Relaxed structures: amorphous Hf94Si6 oxynitride with 50% N

A learned potential made each cell by melting and quenching, and DFT then relaxed it at 0 K.

A cell of the glass, with its volume free (Hf36N30O31Si2), relaxed in r2SCAN+rVV10:
99
Lattice="10.7383 0 0 0 10.7383 0 0 0 10.7383" pbc="T T T"
Hf 8.222 5.627 0.437
Hf 6.776 9.068 0.422
Hf 9.865 2.412 0.503
N 3.927 5.736 0.603
N 6.557 6.894 0.889
N 7.494 3.827 1.036
Hf 0.775 5.212 1.039
Hf 2.803 7.982 0.973
Hf 1.313 10.665 1.075
Hf 4.473 0.574 1.17
Hf 3.557 3.74 1.355
O 9.601 6.75 1.488
O 6.318 1.465 1.742
O 8.127 9.559 1.764
N 2.982 9.844 2.027
O 8.854 1.543 2.145
O 9.991 4.091 2.192
O 1.515 6.962 2.175
O 5.615 9.759 2.176
O 10.651 9.833 2.239
N 1.075 1.547 2.43
O 3.863 1.995 2.544
N 1.919 4.408 2.599
O 4.106 7.511 2.579
Hf 9.477 8.323 2.844
Hf 7.152 0.159 3.045
Hf 8.086 3.365 2.961
O 4.67 4.913 3.2
Hf 6.089 6.672 3.155
Hf 2.869 6.02 3.397
Hf 10.27 0.856 3.547
O 7.654 7.831 3.721
Hf 4.147 9.22 3.866
Hf 2.516 1.655 4.014
Hf 0.28 4.217 4.098
N 7.29 5.065 4.071
O 6.796 2.275 4.333
N 8.683 10.386 4.368
N 9.613 2.681 4.572
O 10.424 8.271 4.657
O 5.908 10.257 4.652
Hf 5.476 4.019 4.808
N 5.243 7.556 4.817
N 3.399 0.076 4.911
N 1.856 5.606 5.043
N 9.9 5.619 5.123
O 1.529 3.035 5.242
N 0.763 0.438 5.255
N 4.016 2.743 5.347
Si 8.254 5.459 5.53
O 2.812 8.32 5.459
Hf 6.942 8.61 5.606
Hf 4.975 1.013 6
Hf 8.087 2.147 6.043
Hf 0.587 6.947 5.96
Hf 9.911 9.905 6.023
N 4.806 5.196 6.335
Hf 2.817 4.295 6.425
N 7.544 6.72 6.497
Hf 2.277 10.171 6.589
Hf 0.362 1.986 6.671
N 8.084 4.127 6.726
Hf 4.151 7.281 6.764
N 0.58 8.893 7.148
N 8.239 9.327 7.076
N 9.395 1.049 7.227
N 6.699 1.105 7.153
O 5.497 8.798 7.296
N 3.871 0.565 7.594
O 0.543 3.805 7.572
N 2.385 6.254 7.617
O 1.506 1.046 7.913
Hf 6.391 5.119 7.923
N 10.347 6.586 7.96
Hf 8.557 7.591 8.16
O 3.04 8.759 8.161
O 3.207 3.53 8.256
Hf 9.652 4.712 8.284
Hf 7.906 0.154 8.459
Hf 1.308 7.838 8.753
Hf 4.577 9.967 8.828
O 6.32 3.476 8.93
N 4.967 6.256 8.957
N 7.974 5.847 9.174
Hf 3.038 5.237 9.372
Hf 2.566 2.024 9.497
O 8.132 8.929 9.689
O 8.493 1.657 9.998
N 6.084 0.043 10.102
O 3.136 0.18 10.322
O 9.976 4.349 10.341
O 1.584 6.454 10.305
O 0.618 1.367 10.439
Hf 6.507 2.372 10.535
Si 5.15 6.665 10.611
O 4.644 8.328 10.592
O 1.358 8.944 10.557
N 4.384 2.422 10.714
N 1.986 3.791 10.691

A cell of the glass, with its volume free (Hf35N30O29Si2), relaxed in r2SCAN+rVV10:
96
Lattice="10.8102 0 0 0 10.8102 0 0 0 10.8102" pbc="T T T"
Hf 6.976 2.983 0.013
O 2.207 10.379 0.034
O 1.943 7.76 0.107
Hf 6.21 8.418 0.229
N 3.295 2.044 0.555
O 4.404 7.492 0.735
O 4.744 9.982 0.653
N 0.439 2.833 0.798
O 8.668 3.795 0.872
O 10.243 0.395 1.071
N 7.668 1.271 1.141
Hf 4.983 5.553 1.074
Hf 0.136 7.498 1.151
O 6.736 6.64 1.285
Hf 1.433 0.948 1.517
Hf 1.966 4.152 1.5
Hf 3.057 8.974 1.471
N 7.497 9.251 1.544
Hf 9.447 2.201 1.892
O 0.616 5.61 1.98
N 5.424 3.677 2.15
Hf 4.259 1.893 2.294
N 1.08 8.99 2.295
O 3.213 5.658 2.359
O 3.065 0.116 2.612
N 9.622 7.503 2.663
Hf 7.306 0.013 2.866
Hf 7.599 7.502 2.943
N 2.549 2.832 3.03
O 9.961 3.627 3.329
O 5.504 0.56 3.424
O 0.52 0.853 3.377
O 3.978 8.592 3.361
Hf 10.304 9.651 3.45
O 8.899 1.016 3.621
Si 5.507 4.379 3.723
Hf 10.198 5.679 3.661
N 5.745 6.081 3.654
Hf 3.864 6.659 3.894
O 8.08 9.196 4.082
N 8.363 6.274 4.528
O 6.579 3.505 4.633
Hf 3.963 10.32 4.563
Si 2.826 3.026 4.698
Hf 10.453 2.171 4.77
N 4.042 4.315 4.847
O 3.789 1.675 5.185
N 0.407 6.224 5.337
N 10.608 9.128 5.355
N 1.424 3.054 5.695
Hf 7.849 4.852 5.816
O 3.323 7.046 5.8
O 2.66 9.516 5.849
O 5.285 9.749 5.918
N 9.41 3.639 5.99
Hf 9.001 7.774 5.953
Hf 5.439 2.67 6.222
Hf 1.297 7.941 6.295
N 10.23 1.159 6.452
Hf 0.373 4.643 6.747
O 6.122 4.576 6.914
Hf 3.967 5.357 6.853
N 6.898 1.613 6.972
N 8.038 9.16 7.027
Hf 4.123 8.578 7.279
Hf 9.921 10.2 7.322
N 8.44 6.108 7.402
Hf 1.278 1.741 7.626
O 4.152 3.415 7.623
Hf 8.816 2.248 7.651
N 2.105 5.278 7.659
N 10.578 8.072 7.714
Hf 6.823 10.511 7.853
N 4.982 6.792 7.967
N 2.385 8.104 8.272
N 0.025 3.132 8.411
N 0.803 10.766 8.371
O 4.753 10.093 8.467
Hf 6.585 5.747 8.616
N 8.719 0.486 8.771
O 2.926 1.632 8.786
Hf 9.355 7.203 9.067
O 8.201 3.511 9.229
Hf 2.004 6.244 9.437
Hf 1.072 9.183 9.446
Hf 3.944 3.304 9.669
O 7.392 7.2 9.721
O 6.928 9.795 9.771
O 5.503 1.821 9.919
N 10.757 5.897 9.949
Hf 4.017 0.376 10.018
Hf 10.15 3.926 10.173
N 5.707 4.566 10.161
N 9.982 8.721 10.444
N 2.999 4.871 10.633
Hf 8.659 10.437 10.708

A cell of the glass, with its volume free (Hf37N32O32Si3), relaxed in r2SCAN+rVV10:
104
Lattice="10.9365 0 0 0 10.9365 0 0 0 10.9365" pbc="T T T"
O 4.612 3.378 0.134
Hf 9.343 6.656 0.39
Hf 0.347 2.195 0.458
Hf 0.196 9.916 0.546
Si 5.437 10.113 0.456
N 7.309 7.074 0.561
Hf 3.026 0.359 0.806
O 8.754 4.616 0.986
N 4.648 6.449 0.969
Hf 2.973 7.929 1.036
N 6.987 10.356 1.104
Hf 3.424 4.759 1.279
Hf 5.685 2.227 1.355
O 9.596 2.024 1.469
O 1.343 3.703 1.495
N 9.422 8.77 1.453
N 4.222 9.474 1.522
N 1.098 0.544 1.659
O 10.565 6.377 1.962
O 1.304 8.946 2.245
N 2.344 6.2 2.33
Hf 6.174 6.811 2.302
N 4.236 1.023 2.382
Si 8.422 4.296 2.559
O 7.273 3.045 2.674
N 4.565 3.635 2.694
Hf 8.05 9.682 2.799
Hf 0.625 4.883 2.971
Hf 10.705 8.024 3.183
O 6.396 8.527 3.195
N 7.515 5.554 3.27
Hf 9.695 1.804 3.462
Hf 4.806 10.065 3.468
O 6.632 0.164 3.607
N 9.75 3.97 3.592
N 9.887 10.619 3.561
Hf 1.246 10.677 3.653
Hf 3.559 2.261 3.93
O 3.519 8.195 3.994
O 5.002 5.874 4.14
Hf 6.042 4.113 4.154
O 0.682 1.801 4.284
Hf 3.051 6.222 4.286
O 8.968 8.135 4.263
N 2 4.197 4.435
O 0.511 6.528 4.45
N 3.105 10.886 4.615
N 0.761 9.117 4.977
N 5.206 2.34 5.144
N 8.567 1.776 5.198
Hf 8.283 6.315 5.222
Si 1.217 3.013 5.417
O 5.245 9.482 5.447
Hf 6.801 0.861 5.454
Hf 9.77 9.999 5.605
Hf 3.231 9.078 5.816
O 2.559 2.239 5.893
N 7.167 4.578 5.913
O 7.79 10.052 5.937
O 2.698 6.909 6.249
Hf 8.887 3.386 6.349
Hf 0.549 7.449 6.357
O 7.344 7.399 6.506
N 9.725 5.69 6.646
N 0.089 3.112 6.699
Hf 4.122 1.485 6.951
O 10.475 0.298 7.09
N 9.881 8.53 7.096
N 5.827 0.393 7.285
Hf 6.397 9.217 7.252
O 1.787 8.999 7.477
O 4.382 8.921 7.674
Hf 6.224 4.312 7.796
N 7.882 2.895 8.103
O 2.203 4.208 8.077
Hf 0.098 4.689 8.214
O 4.884 5.848 8.199
O 0.92 6.559 8.222
Hf 8.868 7.05 8.184
N 2.638 0.805 8.264
Hf 0.632 1.507 8.269
N 4.959 2.789 8.278
Hf 2.898 6.182 8.432
Hf 9.735 10.008 8.645
O 7.073 7.787 8.852
Hf 2.933 9.709 8.874
N 7.765 10.419 8.949
Hf 6.558 1.21 9.098
Hf 3.347 3.144 9.496
N 10.657 3.054 9.548
N 9.546 5.562 9.515
O 6.869 5.024 9.565
O 3.403 7.538 9.834
N 10.84 0.319 9.899
N 9.632 8.331 9.864
Hf 8.549 3.699 10.008
Hf 5.657 6.755 10.042
O 2.871 5.024 10.241
O 5.601 8.895 10.308
N 4.907 0.578 10.549
O 2.273 1.927 10.627
Hf 7.744 9.025 10.643
O 7.155 2.355 10.765
N 2.089 9.527 10.767

A cell of the glass, with its volume free (Hf36N30O31Si2), relaxed in r2SCAN+rVV10:
99
Lattice="10.7504 0 0 0 10.7504 0 0 0 10.7504" pbc="T T T"
Hf 5.548 3.809 0.043
Hf 6.699 9.142 0.137
Hf 0.98 3.409 0.186
Hf 9.305 0.939 0.538
O 1.905 5.466 0.473
N 0.252 7.699 0.526
O 2.909 8.204 0.451
O 2.487 0.023 0.592
Hf 4.274 1.084 0.587
N 5.525 7.559 0.709
O 0.017 10.261 0.846
O 2.773 2.716 0.922
Si 8.767 5.288 1.021
O 4.517 5.165 1.238
N 7.189 4.634 1.29
N 8.199 9.939 1.339
N 5.412 10.286 1.364
O 0.23 1.962 1.532
O 8.4 6.868 1.466
N 10.263 4.541 1.605
N 5.362 2.399 1.729
Hf 9.763 8.574 1.882
Hf 4.082 8.751 2.02
N 8.361 1.893 2.131
Hf 6.237 6.357 2.196
Hf 1.026 5.96 2.28
Hf 1.277 0.295 2.396
Hf 6.961 0.284 2.72
Hf 3.648 3.426 2.754
Hf 6.82 3.335 2.928
Hf 9.951 2.845 3.1
O 3.008 10.154 3.139
O 2.244 7.364 3.167
N 2.145 4.651 3.421
N 4.731 7.304 3.356
N 0.137 9.68 3.352
O 10.299 7.025 3.51
O 8.52 4.208 3.79
O 7.339 7.181 3.83
N 5.162 4.416 3.879
N 0.777 1.518 3.965
N 5.66 10.042 4.173
O 8.275 10.428 4.189
N 3.578 2.026 4.351
Hf 3.489 6.023 4.46
N 6.738 1.996 4.568
Hf 1.052 8.239 4.664
Hf 3.848 10.7 4.903
O 9.391 2.063 4.974
Hf 5.84 8.095 4.951
Hf 10.079 0.079 5.057
Hf 8.857 7.15 5.165
Hf 1.732 2.392 5.479
Hf 5.156 2.847 5.556
Hf 8.218 3.481 5.714
Hf 6.996 0.02 5.839
N 10.164 8.669 5.831
N 2.221 9.56 5.795
N 1.992 6.738 5.912
O 0.627 3.951 6.024
O 8.677 5.44 6.153
N 4.697 6.793 6.156
N 7.476 8.35 6.309
O 3.362 4.26 6.625
N 0.617 0.973 6.735
O 3.096 1.082 6.718
N 4.886 9.466 6.688
N 6.391 3.943 6.823
N 8.686 0.087 6.965
N 5.782 1.296 6.959
Si 1.881 10.661 7.083
Hf 1.59 5.147 7.195
Hf 3.124 8.031 7.2
Hf 5.104 5.319 7.585
N 8.844 3.103 7.691
Hf 9.324 8.83 7.775
Hf 6.18 8.252 7.98
Hf 9.865 1.377 8.129
N 9.916 6.79 8.105
Hf 4.482 0.26 8.183
O 6.778 6.312 8.227
Hf 8.427 5.192 8.252
Hf 6.912 2.288 8.418
N 2.539 9.918 8.472
O 2.031 6.892 8.738
O 4.465 7.311 8.711
O 10.568 9.921 8.939
O 0.944 4.403 9.069
O 7.792 8.65 9.187
O 5.546 9.786 9.328
O 6.977 4.008 9.449
O 4.312 4.794 9.409
O 8.189 1.141 9.614
N 5.082 1.859 9.644
Hf 0.268 6.334 9.735
O 10.722 1.961 9.896
O 9.198 5.302 10.176
Hf 1.381 9.409 10.274
Hf 3.725 6.468 10.489

A cell of the glass, with its volume free (Hf35N30O29Si2), relaxed in r2SCAN+rVV10:
96
Lattice="10.6638 0 0 0 10.6638 0 0 0 10.6638" pbc="T T T"
Hf 2.457 1.304 0.117
Hf 9.495 1.475 0.263
O 9.811 3.527 0.359
Hf 7.621 3.902 0.374
O 8.222 8.517 0.362
Hf 2.304 4.543 0.557
Hf 5.857 1.031 0.875
Hf 1.345 8.38 0.866
O 5.028 9.391 0.925
O 5.987 6.959 1.025
N 7.684 1.986 1.239
N 1.873 10.272 1.38
Hf 9.344 6.62 1.481
N 1.424 2.551 1.639
N 0.672 5.714 1.583
N 9.645 0.163 1.801
N 4.022 1.306 1.81
O 6.044 4.152 1.885
Hf 6.841 8.545 1.934
N 3.057 7.748 1.976
N 8.597 4.837 2.139
O 10.612 8.117 2.243
Hf 4.897 5.715 2.298
Hf 3.639 9.823 2.3
Hf 10.448 3.879 2.397
O 6.598 10.481 2.444
N 3.162 4.665 2.556
Hf 0.645 0.768 2.771
Hf 3.122 2.688 3.137
N 8.245 7.526 3.071
Hf 8.218 0.795 3.345
Hf 7.371 3.823 3.522
Hf 1.683 6.111 3.479
O 5.558 7.668 3.458
N 9.766 2.29 3.578
O 5.877 5.186 4.217
Hf 9.956 8.591 4.153
O 0.768 10.007 4.215
N 0.617 4.561 4.333
O 3.543 9.825 4.34
N 1.796 1.709 4.383
N 6.913 2.056 4.397
Hf 7.298 6.726 4.699
N 8.463 10.002 4.783
O 4.239 2.952 4.894
O 3.486 6.164 4.883
N 0.697 7.251 4.871
Hf 4.194 8.057 4.974
N 8.348 4.879 5.075
Hf 0.188 2.77 5.326
Hf 2.075 0.119 5.711
O 8.849 7.563 5.749
Hf 5.567 1.595 5.847
Hf 4.542 4.7 5.884
Hf 10.234 5.922 5.996
N 6.037 7.991 6.071
Hf 7.687 9.319 6.489
O 3.887 0.514 6.622
N 9.262 1.905 6.59
Hf 8.061 3.641 6.788
O 1.368 1.779 6.908
N 3.493 8.253 7.024
N 6.46 0.16 7.15
O 0.153 4.109 7.115
N 0.739 9.865 7.1
N 6.088 3.015 7.2
O 3.352 4.135 7.404
N 5.414 5.774 7.49
Si 4.982 7.416 7.456
N 8.54 5.526 7.636
O 0.399 6.655 7.725
Hf 10.399 0.8 7.868
Hf 1.483 8.207 8.026
Hf 4.695 10.101 8.242
Hf 1.848 3.244 8.287
O 8.353 8.434 8.382
Hf 7.143 1.51 8.659
Hf 7.327 6.583 8.797
N 5.462 8.123 8.913
N 8.475 3.111 9.013
Hf 4.825 4.211 9.14
Hf 9.852 4.711 9.055
N 8.892 0.181 9.342
O 3.257 0.041 9.422
O 0.705 1.642 9.536
O 1.159 4.704 9.503
O 5.987 0.199 9.714
Si 9.022 9.161 9.717
O 6.496 5.124 9.845
O 2.454 7.956 9.816
N 3.164 3.029 9.883
O 10.607 8.688 9.871
O 5.936 2.673 10.061
O 8.821 6.014 10.253
N 3.986 5.548 10.633
Hf 4.313 7.589 10.611

A cell of the glass, with its volume free (Hf37N32O32Si3), relaxed in r2SCAN+rVV10:
104
Lattice="10.8991 0 0 0 10.8991 0 0 0 10.8991" pbc="T T T"
O 7.851 3.184 0.037
N 5.347 4.63 0.04
N 8.958 7.969 0.026
Hf 4.678 6.663 0.24
Hf 1.702 4.733 0.43
O 8.281 0.799 0.562
Hf 10.232 1.211 0.66
O 6.896 9.658 0.776
N 8.55 5.494 1.035
Hf 0.275 8.353 1.015
N 2.825 3.081 1.135
N 10.805 3.429 1.166
Hf 6.762 4.327 1.431
O 4.462 10.544 1.381
N 0.631 6.246 1.53
O 6.343 6.998 1.523
Hf 6.544 0.619 1.822
O 5.569 2.501 1.827
Hf 7.886 8.319 1.94
O 3.715 6.664 2.084
O 1.86 8.901 2.262
Hf 10.07 5.025 2.448
N 0.058 0.75 2.499
O 9.861 8.499 2.595
Hf 1.373 2.409 2.683
Hf 3.356 10.175 3.007
N 5.697 4.72 3.134
O 7.944 10.2 3.075
O 3.085 1.297 3.164
Hf 2 6.508 3.222
Hf 4.184 3.297 3.274
Hf 5.355 6.82 3.347
N 2.376 4.424 3.51
O 7.697 1.943 3.6
O 5.602 0.258 3.728
O 10.76 3.503 3.7
Hf 9.894 10.328 3.692
N 7.347 7.722 3.938
N 4.484 8.708 4.022
O 10.881 6.139 4.069
N 8.47 4.908 4.305
Hf 6.35 9.377 4.657
Hf 9.223 2.8 4.79
Hf 9.134 6.86 4.81
O 1.46 2.116 4.918
O 1.463 10.316 5.023
Hf 6.409 4.609 5.141
Hf 6.37 1.555 5.168
N 4.926 3.023 5.237
N 5.159 6.163 5.244
N 2.146 7.057 5.184
O 9.994 8.824 5.194
Hf 1.249 4.189 5.332
N 10.007 0.739 5.416
Si 0.828 0.813 5.67
O 7.661 2.991 6.072
Hf 4.028 7.535 6.078
Hf 1.103 8.547 6.125
N 7.249 10.778 6.116
N 10.41 3.711 6.377
N 5.63 8.848 6.62
O 4.88 0.685 6.698
O 9.531 6.561 6.737
Hf 9.112 10.31 7.023
N 2.226 3.626 7.054
O 6.904 5.324 7.14
O 2.754 8.904 7.239
Si 5.951 10.436 7.212
O 1.105 0.955 7.305
Hf 8.801 4.638 7.366
Hf 4.105 2.411 7.544
N 10.824 9.307 7.714
O 1.174 6.821 7.788
N 4.28 6.53 7.995
Hf 0.402 2.802 8.121
O 8.284 8.621 8.338
N 6.013 2.879 8.351
Hf 2.402 5.242 8.38
Hf 10.188 7.483 8.579
Hf 6.033 8.078 8.563
N 8.95 0.426 8.706
N 9.213 3.098 8.71
Hf 5.654 4.949 8.749
N 6.216 10.283 8.879
O 3.823 3.901 9.046
Hf 2.681 8.041 9.127
N 9.124 5.784 9.236
Hf 0.672 10.572 9.199
O 3.743 1.348 9.263
Hf 7.51 1.916 9.365
N 0.813 4.341 9.489
N 6.632 6.553 9.799
O 2.499 10.013 9.821
O 0.494 1.577 9.864
O 0.766 8.021 9.969
N 4.551 8.423 10.018
Hf 8.366 9.882 10.143
Hf 4.527 10.512 10.216
N 2.801 6.181 10.314
Hf 9.665 4.155 10.383
Si 8.191 6.493 10.507
O 5.865 1.192 10.746
Hf 4.4 2.751 10.789
N 10.443 10.16 10.89
